Relaxed structures: Y3GeTe2

In Y3GeTe2, every Y atom was replaced by Sc or La. Each began in the structure of Y3GeTe2, and the atoms and the lattice relaxed within its symmetry.

Y3GeTe2 (P-3m1), relaxed in AM05 (VASP):
{"group": "P-3m1", "cell": {"a": 4.226, "c": 10.541}, "sites": [["Ge", "1b", 0, 0, 0.5], ["Te", "2d", "1/3", "2/3", 0.8273], ["Y", "1a", 0, 0, 0], ["Y", "2d", "1/3", "2/3", 0.3581]]}

Y3GeTe2 (P-3m1), relaxed in rMS-RPBEl (VASP):
{"group": "P-3m1", "cell": {"a": 4.294, "c": 10.7}, "sites": [["Ge", "1b", 0, 0, 0.5], ["Te", "2d", "1/3", "2/3", 0.8283], ["Y", "1a", 0, 0, 0], ["Y", "2d", "1/3", "2/3", 0.36]]}

Y3GeTe2 (P-3m1), relaxed in WC (SIESTA):
{"group": "P-3m1", "cell": {"a": 4.23, "c": 10.56}, "sites": [["Ge", "1b", 0, 0, 0.5], ["Te", "2d", "1/3", "2/3", 0.8273], ["Y", "1a", 0, 0, 0], ["Y", "2d", "1/3", "2/3", 0.3586]]}

Sc3GeTe2 (P-3m1), relaxed in PBEsol (our DFT code):
{"group": "P-3m1", "cell": {"a": 4.006, "c": 9.991}, "sites": [["Ge", "1b", 0, 0, 0.5], ["Sc", "1a", 0, 0, 0], ["Sc", "2d", "1/3", "2/3", 0.3607], ["Te", "2d", "1/3", "2/3", 0.8258]]}

Sc3GeTe2 (P-3m1), relaxed in AM05 (VASP):
{"group": "P-3m1", "cell": {"a": 4.011, "c": 10.004}, "sites": [["Ge", "1b", 0, 0, 0.5], ["Sc", "1a", 0, 0, 0], ["Sc", "2d", "1/3", "2/3", 0.3605], ["Te", "2d", "1/3", "2/3", 0.8258]]}

Sc3GeTe2 (P-3m1), relaxed in r2SCAN+SOC (our DFT code):
{"group": "P-3m1", "cell": {"a": 4.058, "c": 10.152}, "sites": [["Ge", "1b", 0, 0, 0.5], ["Sc", "1a", 0, 0, 0], ["Sc", "2d", "1/3", "2/3", 0.3628], ["Te", "2d", "1/3", "2/3", 0.8272]]}

Sc3GeTe2 (P-3m1), relaxed in rMS-RPBEl (VASP):
{"group": "P-3m1", "cell": {"a": 4.072, "c": 10.204}, "sites": [["Ge", "1b", 0, 0, 0.5], ["Sc", "1a", 0, 0, 0], ["Sc", "2d", "1/3", "2/3", 0.3622], ["Te", "2d", "1/3", "2/3", 0.8267]]}

Sc3GeTe2 (P-3m1), relaxed in WC (SIESTA):
{"group": "P-3m1", "cell": {"a": 4.02, "c": 10.053}, "sites": [["Ge", "1b", 0, 0, 0.5], ["Sc", "1a", 0, 0, 0], ["Sc", "2d", "1/3", "2/3", 0.3621], ["Te", "2d", "1/3", "2/3", 0.826]]}

La3GeTe2 (P-3m1), relaxed in PBEsol (our DFT code):
{"group": "P-3m1", "cell": {"a": 4.467, "c": 11.033}, "sites": [["Ge", "1b", 0, 0, 0.5], ["La", "1a", 0, 0, 0], ["La", "2d", "1/3", "2/3", 0.353], ["Te", "2d", "1/3", "2/3", 0.8288]]}

La3GeTe2 (P-3m1), relaxed in AM05 (VASP):
{"group": "P-3m1", "cell": {"a": 4.471, "c": 11.057}, "sites": [["Ge", "1b", 0, 0, 0.5], ["La", "1a", 0, 0, 0], ["La", "2d", "1/3", "2/3", 0.3532], ["Te", "2d", "1/3", "2/3", 0.829]]}

La3GeTe2 (P-3m1), relaxed in r2SCAN+SOC (our DFT code):
{"group": "P-3m1", "cell": {"a": 4.531, "c": 11.277}, "sites": [["Ge", "1b", 0, 0, 0.5], ["La", "1a", 0, 0, 0], ["La", "2d", "1/3", "2/3", 0.3553], ["Te", "2d", "1/3", "2/3", 0.8301]]}

La3GeTe2 (P-3m1), relaxed in rMS-RPBEl (VASP):
{"group": "P-3m1", "cell": {"a": 4.521, "c": 11.242}, "sites": [["Ge", "1b", 0, 0, 0.5], ["La", "1a", 0, 0, 0], ["La", "2d", "1/3", "2/3", 0.355], ["Te", "2d", "1/3", "2/3", 0.8298]]}

La3GeTe2 (P-3m1), relaxed in WC (SIESTA):
{"group": "P-3m1", "cell": {"a": 4.472, "c": 11.12}, "sites": [["Ge", "1b", 0, 0, 0.5], ["La", "1a", 0, 0, 0], ["La", "2d", "1/3", "2/3", 0.3539], ["Te", "2d", "1/3", "2/3", 0.8289]]}

Sc3GeTe2 (P-3m1), held on the lattice of Y3GeTe2, relaxed in r2SCAN (our DFT code):
{"group": "P-3m1", "cell": {"a": 4.277, "c": 10.723}, "sites": [["Ge", "1b", 0, 0, 0.5], ["Sc", "1a", 0, 0, 0], ["Sc", "2d", "1/3", "2/3", 0.3706], ["Te", "2d", "1/3", "2/3", 0.8328]]}

Sc3GeTe2 (P-3m1), held on the lattice of Y3GeTe2, relaxed in PBEsol (our DFT code):
{"group": "P-3m1", "cell": {"a": 4.222, "c": 10.526}, "sites": [["Ge", "1b", 0, 0, 0.5], ["Sc", "1a", 0, 0, 0], ["Sc", "2d", "1/3", "2/3", 0.3673], ["Te", "2d", "1/3", "2/3", 0.8299]]}

Sc3GeTe2 (P-3m1), held on the lattice of Y3GeTe2, relaxed in AM05 (VASP):
{"group": "P-3m1", "cell": {"a": 4.226, "c": 10.541}, "sites": [["Ge", "1b", 0, 0, 0.5], ["Sc", "1a", 0, 0, 0], ["Sc", "2d", "1/3", "2/3", 0.3675], ["Te", "2d", "1/3", "2/3", 0.8301]]}

Sc3GeTe2 (P-3m1), held on the lattice of Y3GeTe2, relaxed in r2SCAN+SOC (our DFT code):
{"group": "P-3m1", "cell": {"a": 4.279, "c": 10.711}, "sites": [["Ge", "1b", 0, 0, 0.5], ["Sc", "1a", 0, 0, 0], ["Sc", "2d", "1/3", "2/3", 0.3707], ["Te", "2d", "1/3", "2/3", 0.8328]]}

Sc3GeTe2 (P-3m1), held on the lattice of Y3GeTe2, relaxed in rMS-RPBEl (VASP):
{"group": "P-3m1", "cell": {"a": 4.294, "c": 10.7}, "sites": [["Ge", "1b", 0, 0, 0.5], ["Sc", "1a", 0, 0, 0], ["Sc", "2d", "1/3", "2/3", 0.3698], ["Te", "2d", "1/3", "2/3", 0.832]]}

Sc3GeTe2 (P-3m1), held on the lattice of Y3GeTe2, relaxed in WC (SIESTA):
{"group": "P-3m1", "cell": {"a": 4.23, "c": 10.56}, "sites": [["Ge", "1b", 0, 0, 0.5], ["Sc", "1a", 0, 0, 0], ["Sc", "2d", "1/3", "2/3", 0.3681], ["Te", "2d", "1/3", "2/3", 0.8303]]}
